Relaxed surfaces of CuNi2O4 (Fd-3m)

Miller indices refer to the conventional cell with roughly a = 8.3 Å. A slab's termination, or an adsorbate's site, needn't be the most stable one. Unless it was free, the lattice is the bulk crystal's, which may come from another functional.

A (100) slab with H added as an adsorbate (Cu12HNi24O48, net moment 10.8 μB), relaxed in RPBE with the first 42 atoms held:
85
Lattice="5.8617 5.8617 0 -5.8617 5.8617 0 0 0 25.6512" pbc="T T F"
Cu -4.396 5.862 6.383
Cu 1.465 5.862 6.383
O -1.465 1.702 6.706
O -1.465 4.159 6.706
O -1.465 7.564 6.706
O -1.465 10.021 6.706
O 1.465 1.73 6.849
Ni -2.869 2.931 6.848
Ni -0.062 2.931 6.848
O 1.465 4.132 6.849
O 1.465 7.591 6.849
Ni -2.869 8.793 6.848
Ni -0.062 8.793 6.848
O 1.465 9.994 6.849
Cu -1.465 5.862 7.645
Cu 4.396 5.862 7.645
Ni 1.465 1.477 8.92
O 0.188 2.931 8.882
O 2.743 2.931 8.882
Ni 1.465 4.384 8.92
Ni 1.465 7.339 8.92
O 0.188 8.793 8.882
O 2.743 8.793 8.882
Ni 1.465 10.246 8.92
O -5.695 5.862 9.007
O -3.097 5.862 9.007
O 0.166 5.862 9.007
O 2.765 5.862 9.007
Cu -1.465 2.931 9.965
Cu -1.465 8.793 9.965
O -4.396 4.556 10.888
O 1.465 4.556 10.888
O -4.396 7.168 10.888
O 1.465 7.168 10.888
Ni 0 0 11.001
Ni -2.931 5.862 11.001
Ni 0 5.862 11.001
Ni 2.931 5.862 11.001
O -1.465 4.556 11.114
O 4.396 4.556 11.114
O -1.465 7.168 11.114
O 4.396 7.168 11.114
Cu 1.435 2.931 12.03
Cu 1.5 8.793 12.032
O -2.76 5.872 12.955
O -0.18 5.862 12.964
O 3.101 5.851 12.955
O 5.681 5.861 12.964
Ni -1.463 4.401 13.112
Ni 4.393 4.392 13.052
Ni -1.469 7.331 13.052
Ni 4.399 7.323 13.112
O -2.734 8.793 13.053
O -0.175 8.793 13.14
O -2.736 2.931 13.22
O -0.169 2.931 13.241
Cu 1.467 5.838 14.064
Cu -4.395 5.886 14.064
O -1.472 7.503 14.985
O -1.472 10.082 14.985
O -1.474 1.635 15.127
O -1.474 4.226 15.127
O 1.438 7.523 15.078
Ni -2.914 8.793 15.107
Ni -0.019 8.793 15.083
O 1.438 10.062 15.078
O 1.495 1.662 15.163
Ni 0.017 2.931 15.187
O 1.495 4.2 15.163
Ni 2.904 8.793 15.154
Cu -1.53 5.71 16.539
Cu 4.331 6.014 16.539
O 0.125 8.793 16.993
O 2.609 8.793 17.048
O 0.252 2.931 17.084
Ni 1.376 7.33 17.127
Ni 1.376 10.255 17.127
O 2.734 2.931 17.237
Ni 1.442 4.464 17.192
Ni -4.42 7.259 17.192
O -3.249 5.803 17.342
O -5.666 5.87 17.303
O 0.195 5.854 17.303
O 2.613 5.921 17.342
H -2.279 8.793 17.719

A (100) slab with H added as an adsorbate (Cu12HNi24O48, net moment 7.3 μB), relaxed in RPBE with the first 42 atoms held:
85
Lattice="5.8617 5.8617 0 -5.8617 5.8617 0 0 0 25.6512" pbc="T T F"
O -5.6 5.862 5.893
O -3.192 5.862 5.893
O 0.261 5.862 5.893
O 2.67 5.862 5.893
Ni -4.396 4.412 6.045
Ni 1.465 4.412 6.045
Ni -4.396 7.311 6.045
Ni 1.465 7.311 6.045
O 0.234 2.931 6.135
O 2.697 2.931 6.135
O 0.234 8.793 6.135
O 2.697 8.793 6.135
Cu -1.465 5.862 6.666
Cu 4.396 5.862 6.666
Ni 0.003 2.931 8.029
Ni 2.928 2.931 8.029
Ni 0.003 8.793 8.029
Ni 2.928 8.793 8.029
O -1.465 1.631 8.099
O 1.465 1.665 8.071
O -1.465 4.231 8.099
O 1.465 4.196 8.071
O -1.465 7.493 8.099
O 1.465 7.527 8.071
O -1.465 10.093 8.099
O 1.465 10.058 8.071
Cu -4.396 5.862 9.096
Cu 1.465 5.862 9.096
O -2.771 2.931 9.965
O -0.16 2.931 9.965
O -2.771 8.793 9.965
O -0.16 8.793 9.965
Ni -1.465 1.465 10.078
Ni -1.465 4.396 10.078
Ni 4.396 4.396 10.078
Ni -1.465 7.327 10.078
O -2.771 5.862 10.19
O -0.16 5.862 10.19
O 3.09 5.862 10.19
O 5.702 5.862 10.19
Cu 1.465 2.931 11.114
Cu 1.465 8.793 11.114
O -1.465 7.182 12.029
O 4.396 7.172 12.042
O -1.465 4.568 12.054
O 4.396 4.564 12.062
Ni -2.938 5.863 12.135
Ni 0.007 5.863 12.135
O -4.404 7.126 12.149
O 1.473 7.126 12.149
Ni 2.938 5.863 12.155
Ni 5.854 5.863 12.155
O -4.418 4.539 12.283
O 1.487 4.539 12.283
Cu -1.465 2.92 13.239
Cu -1.465 8.771 13.237
O -5.706 5.909 14.115
O -3.106 5.902 14.082
O 0.175 5.902 14.082
O 2.775 5.909 14.115
Ni 1.462 1.485 14.209
Ni 1.486 4.401 14.231
Ni 1.469 7.347 14.209
Ni 1.445 10.263 14.231
O 0.21 2.923 14.356
O 2.743 2.893 14.374
O 0.188 8.754 14.374
O 2.72 8.785 14.356
Cu -1.465 5.741 15.163
Cu 4.396 6.049 15.592
O 1.465 4.385 16.196
O 1.466 10.246 16.196
Ni -2.886 3.09 16.427
Ni -0.045 3.09 16.427
Ni 2.932 3.116 16.445
O -1.465 4.299 16.425
Ni -0.002 8.978 16.445
O -1.465 10.152 16.386
O -1.465 1.846 16.6
Cu -4.426 6.147 16.703
Cu 1.495 6.147 16.703
O -1.465 7.639 16.655
O 1.454 2.055 17.024
O 1.477 7.917 17.024
H -1.465 7.25 17.548

A (100) slab with H added as an adsorbate (Cu12HNi24O48, net moment 10.2 μB), relaxed in RPBE with the first 42 atoms held:
85
Lattice="5.8617 5.8617 0 -5.8617 5.8617 0 0 0 25.6512" pbc="T T F"
Cu -4.396 5.862 6.383
Cu 1.465 5.862 6.383
O -1.465 1.702 6.706
O -1.465 4.159 6.706
O -1.465 7.564 6.706
O -1.465 10.021 6.706
O 1.465 1.73 6.849
Ni -2.869 2.931 6.848
Ni -0.062 2.931 6.848
O 1.465 4.132 6.849
O 1.465 7.591 6.849
Ni -2.869 8.793 6.848
Ni -0.062 8.793 6.848
O 1.465 9.994 6.849
Cu -1.465 5.862 7.645
Cu 4.396 5.862 7.645
Ni 1.465 1.477 8.92
O 0.188 2.931 8.882
O 2.743 2.931 8.882
Ni 1.465 4.384 8.92
Ni 1.465 7.339 8.92
O 0.188 8.793 8.882
O 2.743 8.793 8.882
Ni 1.465 10.246 8.92
O -5.695 5.862 9.007
O -3.097 5.862 9.007
O 0.166 5.862 9.007
O 2.765 5.862 9.007
Cu -1.465 2.931 9.965
Cu -1.465 8.793 9.965
O -4.396 4.556 10.888
O 1.465 4.556 10.888
O -4.396 7.168 10.888
O 1.465 7.168 10.888
Ni 0 0 11.001
Ni -2.931 5.862 11.001
Ni 0 5.862 11.001
Ni 2.931 5.862 11.001
O -1.465 4.556 11.114
O 4.396 4.556 11.114
O -1.465 7.168 11.114
O 4.396 7.168 11.114
Cu 1.469 2.93 12.029
Cu 1.469 8.793 12.028
O -2.745 5.861 12.959
O -0.182 5.862 12.954
O 3.11 5.862 12.964
O 5.678 5.862 12.964
Ni -1.465 4.391 13.067
Ni 4.394 4.402 13.083
Ni -1.464 7.333 13.067
Ni 4.394 7.321 13.084
O -2.748 2.925 13.179
O -0.181 2.918 13.177
O -2.748 8.799 13.179
O -0.181 8.806 13.177
Cu -4.395 5.862 14.034
Cu 1.459 5.86 14.047
O -1.462 4.229 15.029
O -1.461 7.493 15.028
O -1.471 1.624 15.062
O 1.481 1.651 15.084
Ni 0.007 2.918 15.117
Ni 2.923 2.934 15.128
O 1.455 4.197 15.082
O 1.456 7.525 15.08
Ni 0.007 8.804 15.116
Ni 2.923 8.789 15.128
O -1.472 10.1 15.06
O 1.482 10.072 15.084
Cu -1.25 5.862 16.137
Cu 4.402 5.86 16.505
O 0.216 2.926 17.014
O 2.674 2.933 17.036
O 0.214 8.794 17.011
O 2.672 8.785 17.037
Ni 1.446 1.486 17.142
Ni 1.459 4.421 17.128
Ni 1.459 7.299 17.129
Ni 1.444 10.232 17.142
O -5.583 5.858 17.288
O 0.258 5.863 17.333
O 2.671 5.86 17.297
O -3.082 5.857 17.365
H -2.751 5.856 18.282

A (100) slab with Cl added as an adsorbate (ClCu12Ni24O48, net moment 6.4 μB), relaxed in RPBE with the first 42 atoms held:
85
Lattice="5.8617 5.8617 0 -5.8617 5.8617 0 0 0 25.6512" pbc="T T F"
O -5.6 5.862 5.893
O -3.192 5.862 5.893
O 0.261 5.862 5.893
O 2.67 5.862 5.893
Ni -4.396 4.412 6.045
Ni 1.465 4.412 6.045
Ni -4.396 7.311 6.045
Ni 1.465 7.311 6.045
O 0.234 2.931 6.135
O 2.697 2.931 6.135
O 0.234 8.793 6.135
O 2.697 8.793 6.135
Cu -1.465 5.862 6.666
Cu 4.396 5.862 6.666
Ni 0.003 2.931 8.029
Ni 2.928 2.931 8.029
Ni 0.003 8.793 8.029
Ni 2.928 8.793 8.029
O -1.465 1.631 8.099
O 1.465 1.665 8.071
O -1.465 4.231 8.099
O 1.465 4.196 8.071
O -1.465 7.493 8.099
O 1.465 7.527 8.071
O -1.465 10.093 8.099
O 1.465 10.058 8.071
Cu -4.396 5.862 9.096
Cu 1.465 5.862 9.096
O -2.771 2.931 9.965
O -0.16 2.931 9.965
O -2.771 8.793 9.965
O -0.16 8.793 9.965
Ni -1.465 1.465 10.078
Ni -1.465 4.396 10.078
Ni 4.396 4.396 10.078
Ni -1.465 7.327 10.078
O -2.771 5.862 10.19
O -0.16 5.862 10.19
O 3.09 5.862 10.19
O 5.702 5.862 10.19
Cu 1.465 2.931 11.114
Cu 1.465 8.793 11.114
O -1.466 4.572 12.043
O 4.396 4.572 12.043
O -1.453 7.161 12.033
O 4.384 7.161 12.033
Ni 0.001 5.866 12.145
Ni 2.93 5.866 12.145
O 1.465 4.571 12.249
Ni -2.926 5.856 12.179
Ni 5.856 5.856 12.179
O 1.465 7.129 12.153
O -4.396 4.543 12.302
O -4.396 7.137 12.271
Cu -1.5 2.926 13.17
Cu -1.431 8.788 13.17
O 0.169 5.884 14.109
O 2.762 5.884 14.109
O 0.194 2.919 14.201
O 2.737 2.919 14.201
Ni 1.465 4.385 14.181
O -5.697 5.868 14.169
O -3.096 5.868 14.169
Ni -4.396 7.323 14.214
Ni 1.465 7.345 14.205
Ni -4.396 4.407 14.256
O 0.207 8.787 14.313
O 2.723 8.787 14.313
Cu -1.419 5.921 15.543
Cu 4.349 5.921 15.543
O 1.465 1.644 16.161
Ni -0.054 2.936 16.241
O 1.465 4.188 16.162
Ni -2.877 8.797 16.241
O 1.465 10.189 16.207
O -1.483 1.752 16.442
Ni -2.896 3.017 16.352
O -1.435 4.191 16.362
O -1.448 7.614 16.442
Ni -0.035 8.879 16.352
O -1.496 10.052 16.362
Cu 1.465 5.956 16.679
O 1.465 7.764 16.768
Cu -4.396 5.928 17.326
Cl -4.396 6.053 19.438

A (100) slab with Cl added as an adsorbate (ClCu12Ni24O48, net moment 3.2 μB), relaxed in RPBE with the first 42 atoms held:
85
Lattice="5.8617 5.8617 0 -5.8617 5.8617 0 0 0 25.6512" pbc="T T F"
O -5.6 5.862 5.893
O -3.192 5.862 5.893
O 0.261 5.862 5.893
O 2.67 5.862 5.893
Ni -4.396 4.412 6.045
Ni 1.465 4.412 6.045
Ni -4.396 7.311 6.045
Ni 1.465 7.311 6.045
O 0.234 2.931 6.135
O 2.697 2.931 6.135
O 0.234 8.793 6.135
O 2.697 8.793 6.135
Cu -1.465 5.862 6.666
Cu 4.396 5.862 6.666
Ni 0.003 2.931 8.029
Ni 2.928 2.931 8.029
Ni 0.003 8.793 8.029
Ni 2.928 8.793 8.029
O -1.465 1.631 8.099
O 1.465 1.665 8.071
O -1.465 4.231 8.099
O 1.465 4.196 8.071
O -1.465 7.493 8.099
O 1.465 7.527 8.071
O -1.465 10.093 8.099
O 1.465 10.058 8.071
Cu -4.396 5.862 9.096
Cu 1.465 5.862 9.096
O -2.771 2.931 9.965
O -0.16 2.931 9.965
O -2.771 8.793 9.965
O -0.16 8.793 9.965
Ni -1.465 1.465 10.078
Ni -1.465 4.396 10.078
Ni 4.396 4.396 10.078
Ni -1.465 7.327 10.078
O -2.771 5.862 10.19
O -0.16 5.862 10.19
O 3.09 5.862 10.19
O 5.702 5.862 10.19
Cu 1.465 2.931 11.114
Cu 1.465 8.793 11.114
O -1.462 4.574 12.036
O 4.411 4.558 12.035
O 4.4 7.15 12.036
O -1.451 7.165 12.035
Ni -2.931 5.861 12.165
Ni -0.004 5.867 12.166
Ni 2.931 5.862 12.165
Ni 5.857 5.856 12.166
O -4.419 4.557 12.277
O 1.457 4.579 12.254
O -4.405 7.144 12.254
O 1.443 7.166 12.277
Cu -1.461 2.931 13.142
Cu -1.439 8.793 13.177
Ni 1.465 1.475 14.209
O 0.187 2.931 14.229
O 2.732 2.931 14.203
Ni 1.465 4.387 14.209
O -5.69 5.864 14.167
O -3.093 5.858 14.15
O 0.172 5.86 14.167
O 2.768 5.865 14.15
Ni 1.466 7.34 14.22
O 2.74 8.793 14.206
Ni 1.466 10.246 14.22
O 0.155 8.793 14.353
Cu -1.46 5.852 15.474
Cu 4.402 5.871 15.474
O 1.483 1.722 16.243
O 1.483 4.139 16.243
O 1.523 7.573 16.201
Ni -2.848 8.793 16.244
O 1.523 10.012 16.201
Ni -2.839 2.931 16.274
Ni -0.036 2.931 16.286
O -1.472 7.559 16.345
O -1.472 10.026 16.345
O -1.439 1.704 16.416
O -1.439 4.158 16.416
Ni -0.015 8.793 16.36
Cu -4.371 5.86 16.797
Cu 1.49 5.863 16.797
Cl 0.12 8.793 18.584

A (100) slab with Cl added as an adsorbate (ClCu12Ni24O48, net moment 11.7 μB), relaxed in RPBE with the first 42 atoms held:
85
Lattice="5.8617 5.8617 0 -5.8617 5.8617 0 0 0 25.6512" pbc="T T F"
Cu -4.396 5.862 6.383
Cu 1.465 5.862 6.383
O -1.465 1.702 6.706
O -1.465 4.159 6.706
O -1.465 7.564 6.706
O -1.465 10.021 6.706
O 1.465 1.73 6.849
Ni -2.869 2.931 6.848
Ni -0.062 2.931 6.848
O 1.465 4.132 6.849
O 1.465 7.591 6.849
Ni -2.869 8.793 6.848
Ni -0.062 8.793 6.848
O 1.465 9.994 6.849
Cu -1.465 5.862 7.645
Cu 4.396 5.862 7.645
Ni 1.465 1.477 8.92
O 0.188 2.931 8.882
O 2.743 2.931 8.882
Ni 1.465 4.384 8.92
Ni 1.465 7.339 8.92
O 0.188 8.793 8.882
O 2.743 8.793 8.882
Ni 1.465 10.246 8.92
O -5.695 5.862 9.007
O -3.097 5.862 9.007
O 0.166 5.862 9.007
O 2.765 5.862 9.007
Cu -1.465 2.931 9.965
Cu -1.465 8.793 9.965
O -4.396 4.556 10.888
O 1.465 4.556 10.888
O -4.396 7.168 10.888
O 1.465 7.168 10.888
Ni 0 0 11.001
Ni -2.931 5.862 11.001
Ni 0 5.862 11.001
Ni 2.931 5.862 11.001
O -1.465 4.556 11.114
O 4.396 4.556 11.114
O -1.465 7.168 11.114
O 4.396 7.168 11.114
Cu 1.465 2.935 12.028
Cu 1.466 8.794 12.026
O -2.742 5.857 12.963
O -0.174 5.85 12.957
O 3.105 5.85 12.957
O 5.673 5.857 12.963
Ni -1.462 1.466 13.084
Ni -1.459 4.401 13.083
Ni 4.39 4.401 13.083
Ni -1.468 7.328 13.084
O -2.736 2.939 13.167
O -0.172 2.952 13.182
O -2.758 8.814 13.182
O -0.194 8.801 13.167
Cu -4.396 5.86 14.034
Cu 1.465 5.833 14.056
O -1.46 1.63 15.048
O -1.47 7.492 15.048
O 1.466 7.532 15.036
O 1.465 1.665 15.058
Ni 0.006 2.928 15.127
Ni 2.926 2.928 15.127
O -1.465 4.229 15.061
Ni 0.003 8.79 15.106
Ni 2.928 8.79 15.106
O -1.466 10.09 15.062
O 1.466 10.053 15.056
O 1.465 4.223 15.194
Cu -1.471 5.835 16.468
Cu 4.402 5.836 16.467
O 0.224 2.882 17
O 2.707 2.882 17.001
O 0.237 8.777 16.991
O 2.694 8.777 16.991
Ni -4.396 7.284 17.101
Ni 1.466 7.29 17.066
Ni 1.466 10.253 17.092
Ni 1.465 4.372 17.17
O -5.6 5.837 17.244
O -3.192 5.837 17.244
O 0.256 5.869 17.201
O 2.676 5.869 17.202
Cl 1.462 4.19 19.355

A (100) slab with C added as an adsorbate (CCu12Ni24O48, net moment 5.2 μB), relaxed in RPBE with the first 42 atoms held:
85
Lattice="5.8617 5.8617 0 -5.8617 5.8617 0 0 0 25.6512" pbc="T T F"
O -5.6 5.862 5.893
O -3.192 5.862 5.893
O 0.261 5.862 5.893
O 2.67 5.862 5.893
Ni -4.396 4.412 6.045
Ni 1.465 4.412 6.045
Ni -4.396 7.311 6.045
Ni 1.465 7.311 6.045
O 0.234 2.931 6.135
O 2.697 2.931 6.135
O 0.234 8.793 6.135
O 2.697 8.793 6.135
Cu -1.465 5.862 6.666
Cu 4.396 5.862 6.666
Ni 0.003 2.931 8.029
Ni 2.928 2.931 8.029
Ni 0.003 8.793 8.029
Ni 2.928 8.793 8.029
O -1.465 1.631 8.099
O 1.465 1.665 8.071
O -1.465 4.231 8.099
O 1.465 4.196 8.071
O -1.465 7.493 8.099
O 1.465 7.527 8.071
O -1.465 10.093 8.099
O 1.465 10.058 8.071
Cu -4.396 5.862 9.096
Cu 1.465 5.862 9.096
O -2.771 2.931 9.965
O -0.16 2.931 9.965
O -2.771 8.793 9.965
O -0.16 8.793 9.965
Ni -1.465 1.465 10.078
Ni -1.465 4.396 10.078
Ni 4.396 4.396 10.078
Ni -1.465 7.327 10.078
O -2.771 5.862 10.19
O -0.16 5.862 10.19
O 3.09 5.862 10.19
O 5.702 5.862 10.19
Cu 1.465 2.931 11.114
Cu 1.465 8.793 11.114
O -1.45 4.566 12.033
O 4.381 4.566 12.033
O -1.45 7.158 12.033
O 4.381 7.158 12.033
Ni 0.007 5.862 12.145
Ni 2.924 5.862 12.145
O 1.465 4.586 12.201
Ni -2.922 5.862 12.181
Ni 5.853 5.862 12.181
O 1.465 7.137 12.201
O -4.396 4.56 12.291
O -4.396 7.163 12.291
Cu -1.465 2.931 13.164
Cu -1.465 8.793 13.164
O 0.171 5.862 14.112
O 2.759 5.862 14.112
Ni -4.396 4.41 14.232
Ni 1.465 4.371 14.213
O -5.697 5.862 14.182
O -3.095 5.862 14.182
Ni -4.396 7.314 14.232
Ni 1.465 7.353 14.213
O 0.193 2.913 14.255
O 2.738 2.913 14.255
O 0.193 8.811 14.255
O 2.738 8.811 14.255
Cu -1.419 5.862 15.511
Cu 4.349 5.862 15.511
O 1.465 1.608 16.205
O 1.465 10.115 16.205
Ni -0.055 2.892 16.294
Ni -2.876 2.969 16.294
O 1.465 4.093 16.346
O 1.465 7.63 16.346
Ni -2.876 8.754 16.294
Ni -0.055 8.831 16.294
O -1.492 1.708 16.427
O -1.439 4.154 16.427
O -1.439 7.569 16.427
O -1.492 10.016 16.427
Cu 1.465 5.862 16.732
Cu -4.396 5.862 17.263
C -4.396 5.862 19.028

A (100) slab with C added as an adsorbate (CCu12Ni24O48, net moment 3 μB), relaxed in RPBE with the first 42 atoms held:
85
Lattice="5.8617 5.8617 0 -5.8617 5.8617 0 0 0 25.6512" pbc="T T F"
O -5.6 5.862 5.893
O -3.192 5.862 5.893
O 0.261 5.862 5.893
O 2.67 5.862 5.893
Ni -4.396 4.412 6.045
Ni 1.465 4.412 6.045
Ni -4.396 7.311 6.045
Ni 1.465 7.311 6.045
O 0.234 2.931 6.135
O 2.697 2.931 6.135
O 0.234 8.793 6.135
O 2.697 8.793 6.135
Cu -1.465 5.862 6.666
Cu 4.396 5.862 6.666
Ni 0.003 2.931 8.029
Ni 2.928 2.931 8.029
Ni 0.003 8.793 8.029
Ni 2.928 8.793 8.029
O -1.465 1.631 8.099
O 1.465 1.665 8.071
O -1.465 4.231 8.099
O 1.465 4.196 8.071
O -1.465 7.493 8.099
O 1.465 7.527 8.071
O -1.465 10.093 8.099
O 1.465 10.058 8.071
Cu -4.396 5.862 9.096
Cu 1.465 5.862 9.096
O -2.771 2.931 9.965
O -0.16 2.931 9.965
O -2.771 8.793 9.965
O -0.16 8.793 9.965
Ni -1.465 1.465 10.078
Ni -1.465 4.396 10.078
Ni 4.396 4.396 10.078
Ni -1.465 7.327 10.078
O -2.771 5.862 10.19
O -0.16 5.862 10.19
O 3.09 5.862 10.19
O 5.702 5.862 10.19
Cu 1.465 2.931 11.114
Cu 1.465 8.793 11.114
O -1.463 4.554 12.046
O 4.399 7.17 12.046
Ni 0.007 0.009 12.14
O 4.379 4.57 12.055
Ni 0.007 5.853 12.14
O -1.483 7.153 12.055
O 1.495 4.588 12.168
Ni -2.921 5.851 12.154
Ni 2.941 5.873 12.154
O -4.367 7.135 12.168
O -4.387 4.569 12.254
O 1.474 7.155 12.254
Cu -1.435 8.793 13.188
Cu -1.371 2.931 13.274
O -3.071 5.837 14.135
O 0.167 5.819 14.092
O -5.694 5.905 14.092
O 2.791 5.886 14.135
Ni 1.523 4.387 14.22
Ni -4.339 7.336 14.22
Ni 1.457 7.349 14.201
O 0.209 8.793 14.176
Ni 1.457 10.236 14.201
O 0.308 2.931 14.315
O 2.767 8.793 14.27
O 2.747 2.931 14.548
Cu -1.317 5.298 15.234
Cu 4.545 6.425 15.234
O 1.442 7.511 16.192
O 1.442 10.075 16.192
Ni 2.05 2.931 16.37
Ni 2.909 8.793 16.38
Ni 0.152 8.793 16.635
O -1.647 1.684 16.742
O -1.647 4.177 16.742
Cu 1.219 5.801 16.854
Cu -4.643 5.923 16.854
C -2.057 8.793 16.964
Ni -0.312 2.931 17.148
O -1.407 7.689 17.058
O -1.407 9.896 17.058
O 1.045 1.726 17.497
O 1.045 4.135 17.497

A (100) slab with O added as an adsorbate (Cu12Ni24O49, net moment 5.7 μB), relaxed in RPBE with the first 42 atoms held:
85
Lattice="5.8617 5.8617 0 -5.8617 5.8617 0 0 0 25.6512" pbc="T T F"
O -5.6 5.862 5.893
O -3.192 5.862 5.893
O 0.261 5.862 5.893
O 2.67 5.862 5.893
Ni -4.396 4.412 6.045
Ni 1.465 4.412 6.045
Ni -4.396 7.311 6.045
Ni 1.465 7.311 6.045
O 0.234 2.931 6.135
O 2.697 2.931 6.135
O 0.234 8.793 6.135
O 2.697 8.793 6.135
Cu -1.465 5.862 6.666
Cu 4.396 5.862 6.666
Ni 0.003 2.931 8.029
Ni 2.928 2.931 8.029
Ni 0.003 8.793 8.029
Ni 2.928 8.793 8.029
O -1.465 1.631 8.099
O 1.465 1.665 8.071
O -1.465 4.231 8.099
O 1.465 4.196 8.071
O -1.465 7.493 8.099
O 1.465 7.527 8.071
O -1.465 10.093 8.099
O 1.465 10.058 8.071
Cu -4.396 5.862 9.096
Cu 1.465 5.862 9.096
O -2.771 2.931 9.965
O -0.16 2.931 9.965
O -2.771 8.793 9.965
O -0.16 8.793 9.965
Ni -1.465 1.465 10.078
Ni -1.465 4.396 10.078
Ni 4.396 4.396 10.078
Ni -1.465 7.327 10.078
O -2.771 5.862 10.19
O -0.16 5.862 10.19
O 3.09 5.862 10.19
O 5.702 5.862 10.19
Cu 1.465 2.931 11.114
Cu 1.465 8.793 11.114
O -1.446 4.567 12.035
O 4.389 4.562 12.037
O -1.446 7.157 12.035
O 4.389 7.162 12.037
Ni 0.024 5.862 12.143
Ni 2.936 5.862 12.139
O -4.438 4.557 12.248
O 1.488 4.581 12.185
Ni -2.946 5.862 12.154
Ni 5.839 5.862 12.158
O 1.488 7.142 12.185
O -4.438 7.167 12.248
Cu -1.46 2.949 13.183
Cu -1.46 8.775 13.183
O -5.726 5.862 14.132
O -3.174 5.862 14.054
O 0.255 5.862 14.053
O 2.783 5.862 14.102
Ni 1.452 1.454 14.203
Ni 1.478 4.381 14.201
Ni 1.478 7.342 14.201
Ni 1.452 10.27 14.203
O 0.194 2.924 14.275
O 2.736 2.912 14.261
O 0.194 8.799 14.275
O 2.736 8.811 14.261
Cu 4.372 5.862 15.484
O 1.487 1.583 16.162
O 1.487 10.14 16.162
Ni -0.017 2.851 16.323
Ni -2.857 2.964 16.299
O 1.466 4.091 16.332
O 1.466 7.632 16.332
Ni -2.857 8.76 16.299
Ni -0.017 8.873 16.323
O -1.478 1.679 16.407
O -1.478 10.045 16.407
O -1.379 4.079 16.621
O -1.379 7.644 16.621
Cu 1.396 5.862 16.723
Cu -4.005 5.862 17.205
Cu -1.424 5.862 17.203
O -2.778 5.862 18.516

A (100) slab with O added as an adsorbate (Cu12Ni24O49, net moment 8.7 μB), relaxed in RPBE with the first 42 atoms held:
85
Lattice="5.8617 5.8617 0 -5.8617 5.8617 0 0 0 25.6512" pbc="T T F"
O -5.6 5.862 5.893
O -3.192 5.862 5.893
O 0.261 5.862 5.893
O 2.67 5.862 5.893
Ni -4.396 4.412 6.045
Ni 1.465 4.412 6.045
Ni -4.396 7.311 6.045
Ni 1.465 7.311 6.045
O 0.234 2.931 6.135
O 2.697 2.931 6.135
O 0.234 8.793 6.135
O 2.697 8.793 6.135
Cu -1.465 5.862 6.666
Cu 4.396 5.862 6.666
Ni 0.003 2.931 8.029
Ni 2.928 2.931 8.029
Ni 0.003 8.793 8.029
Ni 2.928 8.793 8.029
O -1.465 1.631 8.099
O 1.465 1.665 8.071
O -1.465 4.231 8.099
O 1.465 4.196 8.071
O -1.465 7.493 8.099
O 1.465 7.527 8.071
O -1.465 10.093 8.099
O 1.465 10.058 8.071
Cu -4.396 5.862 9.096
Cu 1.465 5.862 9.096
O -2.771 2.931 9.965
O -0.16 2.931 9.965
O -2.771 8.793 9.965
O -0.16 8.793 9.965
Ni -1.465 1.465 10.078
Ni -1.465 4.396 10.078
Ni 4.396 4.396 10.078
Ni -1.465 7.327 10.078
O -2.771 5.862 10.19
O -0.16 5.862 10.19
O 3.09 5.862 10.19
O 5.702 5.862 10.19
Cu 1.465 2.931 11.114
Cu 1.465 8.793 11.114
O -1.463 4.568 12.035
O 4.397 4.55 12.04
O 4.399 7.152 12.036
Ni -2.941 5.865 12.136
O -1.459 7.154 12.055
Ni -0.009 11.711 12.127
O -4.404 4.592 12.155
O 1.461 4.603 12.193
Ni 0.002 5.868 12.193
Ni 2.935 5.857 12.167
O -4.415 7.163 12.213
O 1.476 7.167 12.309
Cu -1.433 2.946 13.171
Cu -1.488 8.787 13.276
O -5.73 5.824 14.035
O -3.158 5.863 14.048
O 2.81 5.827 14.142
Ni 1.427 1.452 14.169
O 2.691 2.885 14.231
Ni -4.38 4.408 14.204
Ni 1.507 4.352 14.225
O 0.226 5.851 14.24
Ni 1.515 7.338 14.246
O 0.204 2.959 14.299
O 0.236 8.811 14.289
O 2.779 8.812 14.253
Cu 4.385 5.792 15.56
O 1.079 1.301 15.994
Cu -1.101 5.85 15.951
O 1.591 7.517 16.216
Ni -2.773 2.952 16.286
O -4.211 4.256 16.329
O -1.462 1.677 16.378
Ni 0.049 2.786 16.379
Ni 0.122 8.863 16.371
O -1.352 10.015 16.54
O -1.314 4.097 16.613
Cu 1.617 5.695 16.722
O -1.138 7.59 16.677
O 1.637 3.855 16.841
Cu -3.827 5.951 17.119
Ni -2.619 8.677 17.059
O -3.307 7.397 18.062
